Relaxed structures from a DFT study of one Bi atom on free-standing monolayer 1H-MoSe2 with one Se vacancy in the upper face

They can include metastable forms and reference structures, such as a clean host or a free molecule. Learned potentials proposed many of the starting structures, and made any amorphous part.

A slab (BiMo27Se53, net moment 1 μB), relaxed in r2SCAN+rVV10:
81
Lattice="14.8664 8.5831 0 -14.8664 8.5831 0 0 0 17" pbc="T T F"
Se -4.961 2.863 6.614
Se -1.664 2.878 6.605
Se 1.641 2.854 6.614
Se 4.95 2.859 6.626
Se -6.608 5.726 6.613
Se -3.31 5.734 6.612
Se -0.004 5.724 6.619
Se 3.302 5.714 6.621
Se 6.608 5.718 6.623
Se 9.918 5.728 6.629
Se -11.561 8.579 6.602
Se -8.258 8.587 6.617
Se -4.957 8.593 6.619
Se -1.655 8.59 6.616
Se 1.652 8.577 6.615
Se 4.958 8.573 6.619
Se 8.261 8.58 6.62
Se 11.564 8.586 6.624
Se 14.854 8.581 6.636
Se -6.607 11.45 6.623
Se -0.002 11.442 6.616
Se 3.31 11.43 6.61
Se 6.61 11.437 6.612
Se -3.301 11.453 6.622
Se -1.645 14.317 6.626
Se 1.663 14.287 6.595
Se 4.96 14.3 6.614
Mo -13.222 9.509 8.246
Mo -1.652 0.992 8.278
Mo -6.612 3.818 8.271
Mo -3.312 3.827 8.268
Mo -0.025 3.813 8.275
Mo 3.292 3.808 8.278
Mo 6.606 3.813 8.282
Mo -8.258 6.677 8.273
Mo -4.96 6.683 8.274
Mo -1.657 6.683 8.273
Mo 1.65 6.673 8.277
Mo 4.953 6.668 8.28
Mo 8.259 6.676 8.281
Mo 11.566 6.687 8.287
Mo -9.916 9.527 8.274
Mo -6.61 9.541 8.279
Mo -3.303 9.544 8.278
Mo 0.002 9.534 8.274
Mo 3.305 9.528 8.273
Mo 6.608 9.533 8.276
Mo 9.907 9.543 8.275
Mo -4.954 12.402 8.282
Mo -1.646 12.401 8.277
Mo 1.661 12.39 8.265
Mo 4.959 12.389 8.269
Mo 3.295 15.245 8.267
Mo 0.052 15.254 8.267
Se 1.621 2.837 9.925
Se -4.962 2.869 9.929
Se -1.667 2.886 9.946
Se -6.609 5.724 9.931
Se -3.309 5.731 9.931
Se -0.007 5.725 9.93
Se 3.297 5.714 9.938
Se 6.606 5.72 9.94
Se 9.912 5.725 9.939
Se -11.579 8.56 9.928
Se -8.262 8.58 9.934
Se -4.957 8.588 9.935
Se -1.652 8.587 9.933
Se 1.652 8.58 9.934
Se 4.955 8.578 9.934
Se 8.26 8.585 9.937
Se 11.566 8.598 9.941
Se -9.918 11.437 9.933
Se -6.608 11.446 9.94
Se 0.007 11.442 9.929
Se 3.309 11.436 9.928
Se 6.608 11.442 9.931
Se -3.298 11.451 9.938
Se -1.629 14.323 9.933
Se 1.674 14.289 9.94
Se 4.957 14.299 9.923
Bi 14.842 8.579 10.405

A slab (BiMo27Se53, net moment 1 μB), relaxed in r2SCAN+rVV10:
81
Lattice="14.8664 8.5831 0 -14.8664 8.5831 0 0 0 17" pbc="T T F"
Se -4.933 2.847 6.622
Se -1.627 2.848 6.604
Se 1.682 2.868 6.596
Se -9.902 5.716 6.627
Se -6.594 5.708 6.62
Se -3.287 5.707 6.614
Se 0.022 5.715 6.611
Se 3.33 5.724 6.606
Se 6.628 5.715 6.609
Se -14.838 8.566 6.632
Se -11.554 8.574 6.624
Se -8.248 8.569 6.618
Se -4.943 8.563 6.614
Se -1.636 8.568 6.609
Se 1.674 8.579 6.609
Se 4.978 8.581 6.614
Se 8.28 8.575 6.615
Se 11.586 8.567 6.604
Se -9.889 11.433 6.611
Se -6.593 11.426 6.609
Se -3.293 11.42 6.606
Se 0.02 11.429 6.611
Se 3.321 11.44 6.618
Se 6.626 11.438 6.62
Se -4.939 14.289 6.611
Se -1.644 14.275 6.596
Se 1.664 14.3 6.624
Mo -1.614 0.931 8.242
Mo 1.657 0.988 8.27
Mo -6.588 3.803 8.279
Mo -3.275 3.801 8.272
Mo 0.04 3.803 8.267
Mo 3.328 3.816 8.262
Mo -11.553 6.669 8.286
Mo -8.244 6.664 8.28
Mo -4.938 6.658 8.275
Mo -1.634 6.664 8.27
Mo 1.676 6.672 8.266
Mo 4.979 6.671 8.268
Mo 8.278 6.665 8.27
Mo -9.894 9.531 8.274
Mo -6.593 9.521 8.273
Mo -3.289 9.517 8.268
Mo 0.016 9.522 8.268
Mo 3.324 9.531 8.273
Mo 6.631 9.529 8.276
Mo 9.937 9.517 8.272
Mo -8.239 12.39 8.268
Mo -4.941 12.377 8.266
Mo -1.642 12.375 8.262
Mo 1.664 12.385 8.274
Mo 4.972 12.389 8.28
Mo -3.274 15.229 8.267
Mo -0.027 15.236 8.271
Se -4.928 2.845 9.929
Se -1.604 2.837 9.922
Se 1.679 2.878 9.94
Se -9.895 5.712 9.938
Se -6.589 5.709 9.936
Se -3.28 5.707 9.931
Se 0.024 5.716 9.922
Se 3.327 5.721 9.924
Se 6.627 5.713 9.927
Se -11.561 8.586 9.935
Se -8.246 8.574 9.934
Se -4.939 8.567 9.93
Se -1.635 8.569 9.927
Se 1.67 8.574 9.927
Se 4.977 8.576 9.93
Se 8.284 8.569 9.931
Se 11.607 8.553 9.922
Se -9.89 11.442 9.925
Se -6.591 11.431 9.927
Se -3.292 11.423 9.924
Se 0.012 11.426 9.925
Se 3.317 11.436 9.934
Se 6.627 11.433 9.936
Se -4.939 14.286 9.922
Se -1.654 14.271 9.94
Se 1.65 14.3 9.935
Bi -14.826 8.559 10.404

A slab (BiMo27Se53, net moment 1 μB), relaxed in r2SCAN+rVV10:
81
Lattice="14.8664 8.5831 0 -14.8664 8.5831 0 0 0 17" pbc="T T F"
Bi 0.039 0.058 5.486
Se -1.685 2.912 8.098
Se 1.661 2.868 8.133
Se -11.566 8.612 8.133
Se 11.53 8.602 8.122
Se -1.666 14.292 8.121
Se 1.666 14.275 8.098
Se -4.972 2.881 8.18
Se 4.953 2.875 8.194
Se -9.909 5.731 8.176
Se -6.615 5.74 8.192
Se -0.005 5.744 8.176
Se 3.303 5.732 8.191
Se 6.6 5.732 8.2
Se 9.901 5.733 8.181
Se -3.321 5.752 8.183
Se -8.265 8.601 8.191
Se -4.968 8.601 8.203
Se -1.662 8.599 8.192
Se 1.65 8.592 8.192
Se 4.951 8.587 8.203
Se 8.244 8.594 8.187
Se 14.84 8.584 8.193
Se -3.316 11.449 8.186
Se -0.005 11.444 8.18
Se 3.307 11.438 8.183
Se -6.617 11.457 8.2
Se 6.602 11.451 8.192
Mo 1.61 0.946 9.75
Mo -1.657 1.026 9.716
Mo 0.046 15.242 9.715
Mo -6.615 3.831 9.846
Mo -3.299 3.829 9.822
Mo -0.013 3.795 9.793
Mo 3.282 3.812 9.836
Mo -11.6 6.698 9.793
Mo -8.271 6.693 9.844
Mo -1.661 6.686 9.84
Mo 1.647 6.681 9.844
Mo 8.259 6.691 9.847
Mo 11.584 6.704 9.8
Mo -9.938 9.543 9.836
Mo -0.004 9.546 9.845
Mo 9.914 9.549 9.823
Mo -4.957 12.414 9.847
Mo -1.654 12.418 9.822
Mo 1.653 12.419 9.822
Mo 4.946 12.409 9.84
Mo 6.599 3.826 9.857
Mo -4.965 6.69 9.854
Mo 4.947 6.679 9.859
Mo 3.297 9.545 9.854
Mo 6.606 9.547 9.855
Mo -6.623 9.552 9.859
Mo -3.309 9.554 9.855
Se 11.652 8.617 11.437
Se -1.592 14.389 11.437
Se -1.621 2.821 11.464
Se 1.588 2.792 11.458
Se -4.945 2.869 11.486
Se 4.929 2.862 11.501
Se -6.622 5.735 11.508
Se -3.304 5.721 11.499
Se -0.009 5.697 11.475
Se 3.284 5.712 11.507
Se 6.609 5.735 11.514
Se -9.951 5.751 11.475
Se 9.943 5.756 11.484
Se -11.669 8.586 11.458
Se -8.292 8.596 11.507
Se -4.964 8.599 11.514
Se -1.654 8.591 11.505
Se 1.642 8.588 11.508
Se 4.951 8.592 11.514
Se 8.278 8.6 11.503
Se -6.609 11.464 11.514
Se -3.294 11.476 11.502
Se -0.002 11.473 11.485
Se 3.288 11.469 11.499
Se 6.599 11.463 11.505
Se 1.618 14.376 11.463

A slab (BiMo27Se53, net moment 1 μB), relaxed in r2SCAN+rVV10:
81
Lattice="14.8664 8.5831 0 -14.8664 8.5831 0 0 0 17" pbc="T T F"
Bi -13.112 7.589 5.275
Se -0.007 0.003 8.226
Se -1.671 2.84 8.343
Se 1.661 2.841 8.337
Se -11.572 8.608 8.339
Se 11.571 8.609 8.343
Se -1.631 14.305 8.336
Se 1.625 14.3 8.338
Se -4.963 2.864 8.397
Se 4.957 2.864 8.397
Se -9.914 5.723 8.382
Se -6.61 5.725 8.408
Se -3.31 5.717 8.403
Se -0.004 5.721 8.387
Se 3.304 5.717 8.402
Se 6.605 5.725 8.409
Se 9.909 5.724 8.387
Se -8.264 8.591 8.402
Se -4.958 8.584 8.416
Se -1.656 8.582 8.408
Se 1.65 8.582 8.409
Se 4.952 8.583 8.416
Se 8.259 8.589 8.403
Se -6.608 11.445 8.409
Se -3.3 11.445 8.402
Se -0.002 11.44 8.397
Se 3.294 11.443 8.402
Se 6.602 11.444 8.408
Mo -1.574 0.908 9.949
Mo 1.567 0.903 9.936
Mo 0 15.356 9.935
Mo -3.296 3.793 10.045
Mo -0.004 3.769 10.002
Mo 3.288 3.791 10.042
Mo -11.606 6.699 9.997
Mo 11.599 6.701 10.002
Mo -9.936 9.54 10.049
Mo 9.933 9.539 10.045
Mo -1.64 12.422 10.042
Mo 1.635 12.417 10.048
Mo -6.61 3.815 10.062
Mo 6.604 3.815 10.064
Mo -8.274 6.682 10.055
Mo -4.956 6.671 10.068
Mo -1.654 6.663 10.057
Mo 1.647 6.663 10.056
Mo 4.95 6.669 10.068
Mo 8.268 6.682 10.057
Mo -6.616 9.539 10.069
Mo -3.302 9.543 10.068
Mo -0.003 9.538 10.063
Mo 3.297 9.541 10.069
Mo 6.61 9.538 10.068
Mo -4.948 12.407 10.056
Mo 4.941 12.406 10.055
Se -1.6 2.762 11.658
Se 1.592 2.755 11.651
Se -4.944 2.853 11.711
Se 4.936 2.854 11.712
Se -6.622 5.725 11.718
Se -3.295 5.696 11.715
Se -0.003 5.669 11.689
Se 3.287 5.693 11.713
Se 6.615 5.725 11.72
Se 9.955 5.75 11.69
Se -9.961 5.75 11.686
Se -11.683 8.585 11.653
Se -8.29 8.586 11.716
Se -4.957 8.584 11.725
Se -1.651 8.574 11.72
Se 1.645 8.573 11.719
Se 4.952 8.583 11.725
Se 8.285 8.587 11.715
Se 11.673 8.586 11.658
Se -6.603 11.454 11.72
Se -3.287 11.471 11.713
Se -0.005 11.463 11.711
Se 3.285 11.468 11.716
Se 6.596 11.454 11.718
Se -1.591 14.408 11.651
Se 1.589 14.407 11.653

A slab (BiMo27Se53, net moment 1 μB), relaxed in r2SCAN+rVV10:
81
Lattice="14.8664 8.5831 0 -14.8664 8.5831 0 0 0 17" pbc="T T F"
Bi 13.1 9.597 5.945
Se -1.461 3.407 7.32
Se 11.188 8.144 7.317
Se -4.786 2.763 7.58
Se 1.766 2.899 7.591
Se -6.573 5.712 7.64
Se -3.3 5.938 7.577
Se 8.076 8.472 7.578
Se -11.552 8.594 7.628
Se 6.633 11.418 7.641
Se -1.626 14.182 7.591
Se 1.644 14.288 7.631
Se 3.34 5.739 7.712
Se 6.571 5.656 7.704
Se 0.108 5.894 7.654
Se -8.241 8.564 7.685
Se -4.958 8.621 7.706
Se -1.613 8.648 7.704
Se 1.691 8.623 7.715
Se 4.922 8.565 7.707
Se -9.875 11.414 7.708
Se -6.624 11.39 7.714
Se -3.301 11.403 7.711
Se 0.044 11.425 7.709
Se 3.329 11.436 7.686
Se -5.05 14.125 7.653
Se 4.963 14.299 7.665
Se 14.499 8.794 8.395
Mo -2.586 1.494 8.709
Mo 0.166 3.927 9.227
Mo -3.201 4.046 9.173
Mo 9.764 9.333 9.174
Mo -3.314 15.054 9.227
Mo 1.734 1.018 9.262
Mo -6.535 3.772 9.251
Mo 3.34 3.81 9.343
Mo -8.232 6.649 9.316
Mo 8.229 6.624 9.322
Mo -11.59 6.691 9.298
Mo -4.941 6.695 9.322
Mo -1.623 6.729 9.321
Mo -9.901 9.491 9.347
Mo 6.599 9.513 9.323
Mo -1.63 12.365 9.343
Mo 1.696 12.41 9.348
Mo 4.992 12.386 9.316
Mo -0.019 15.155 9.263
Mo 1.704 6.729 9.377
Mo 4.968 6.662 9.377
Mo -6.617 9.511 9.376
Mo -3.287 9.531 9.376
Mo 0.042 9.55 9.382
Mo 3.322 9.557 9.377
Mo -4.977 12.325 9.376
Mo -8.252 12.354 9.381
Se -1.586 2.798 10.643
Se 11.657 8.554 10.64
Se -4.821 2.784 10.791
Se -6.569 5.647 10.945
Se 6.692 11.447 10.946
Se 1.646 2.832 10.957
Se -9.914 5.723 10.951
Se 0.03 5.731 10.978
Se 3.329 5.706 11.031
Se 6.619 5.692 11.025
Se -3.275 5.751 10.986
Se -8.265 8.521 11.012
Se 8.251 8.543 10.987
Se -11.619 8.567 10.98
Se -4.952 8.56 11.022
Se -1.621 8.588 11.025
Se 4.978 8.59 11.023
Se -9.912 11.396 11.016
Se -3.279 11.428 11.031
Se 0.041 11.466 11.017
Se 3.354 11.478 11.013
Se -4.948 14.273 10.978
Se -1.629 14.318 10.958
Se 1.637 14.361 10.979
Se 1.689 8.609 11.055
Se -6.613 11.398 11.055

A slab (BiMo27Se53, net moment 1 μB), relaxed in r2SCAN+rVV10:
81
Lattice="14.8664 8.5831 0 -14.8664 8.5831 0 0 0 17" pbc="T T F"
Bi 11.572 10.481 5.332
Se -14.843 8.569 8.166
Se -1.636 2.831 8.276
Se 1.691 2.825 8.286
Se -4.942 2.852 8.336
Se -9.89 5.709 8.333
Se -3.283 5.705 8.34
Se 0.028 5.707 8.332
Se 3.331 5.702 8.348
Se -11.553 8.592 8.287
Se -8.24 8.574 8.347
Se 8.284 8.572 8.34
Se 11.596 8.583 8.276
Se -9.884 11.432 8.342
Se -3.274 11.429 8.348
Se 0.024 11.426 8.342
Se 3.32 11.431 8.347
Se -4.929 14.288 8.332
Se -1.602 14.288 8.286
Se 1.648 14.291 8.287
Se -6.587 5.711 8.352
Se 6.631 5.709 8.352
Se -4.933 8.569 8.36
Se -1.629 8.568 8.352
Se 1.678 8.568 8.353
Se 4.978 8.569 8.36
Se -6.582 11.428 8.353
Se 6.626 11.431 8.352
Mo -1.551 0.894 9.872
Mo -11.579 6.684 9.948
Mo -13.278 9.474 9.887
Mo 0.022 15.343 9.887
Mo -6.587 3.802 10.011
Mo -3.267 3.776 9.978
Mo 0.029 3.755 9.951
Mo 3.316 3.777 9.989
Mo -1.626 6.647 9.998
Mo 1.676 6.65 10.002
Mo -8.249 6.667 10.002
Mo -4.93 6.654 10.01
Mo 4.978 6.655 10.012
Mo 8.296 6.666 9.998
Mo -9.914 9.524 9.989
Mo -6.591 9.523 10.013
Mo -3.276 9.527 10.012
Mo 0.024 9.523 10.008
Mo 3.323 9.529 10.013
Mo 6.638 9.524 10.01
Mo 9.962 9.523 9.978
Mo -8.236 12.382 10.008
Mo -4.922 12.389 10.002
Mo -1.614 12.404 9.989
Mo 1.661 12.406 9.989
Mo 4.967 12.392 10.002
Mo -3.239 15.262 9.951
Se -1.574 2.742 11.593
Se 1.621 2.743 11.602
Se -4.912 2.835 11.648
Se -9.934 5.734 11.636
Se 0.024 5.656 11.635
Se -11.658 8.572 11.6
Se 11.704 8.574 11.593
Se -4.887 14.316 11.635
Se -1.566 14.39 11.603
Se 1.613 14.392 11.6
Se -6.594 5.711 11.665
Se -3.267 5.675 11.653
Se 3.316 5.68 11.66
Se 6.643 5.71 11.663
Se -8.267 8.572 11.66
Se -4.932 8.566 11.668
Se -1.625 8.557 11.663
Se 1.673 8.56 11.665
Se 4.981 8.569 11.668
Se 8.317 8.573 11.653
Se -9.903 11.421 11.656
Se -6.578 11.436 11.665
Se 0.024 11.448 11.656
Se 6.623 11.437 11.665
Se -3.262 11.453 11.66
Se 3.309 11.455 11.66
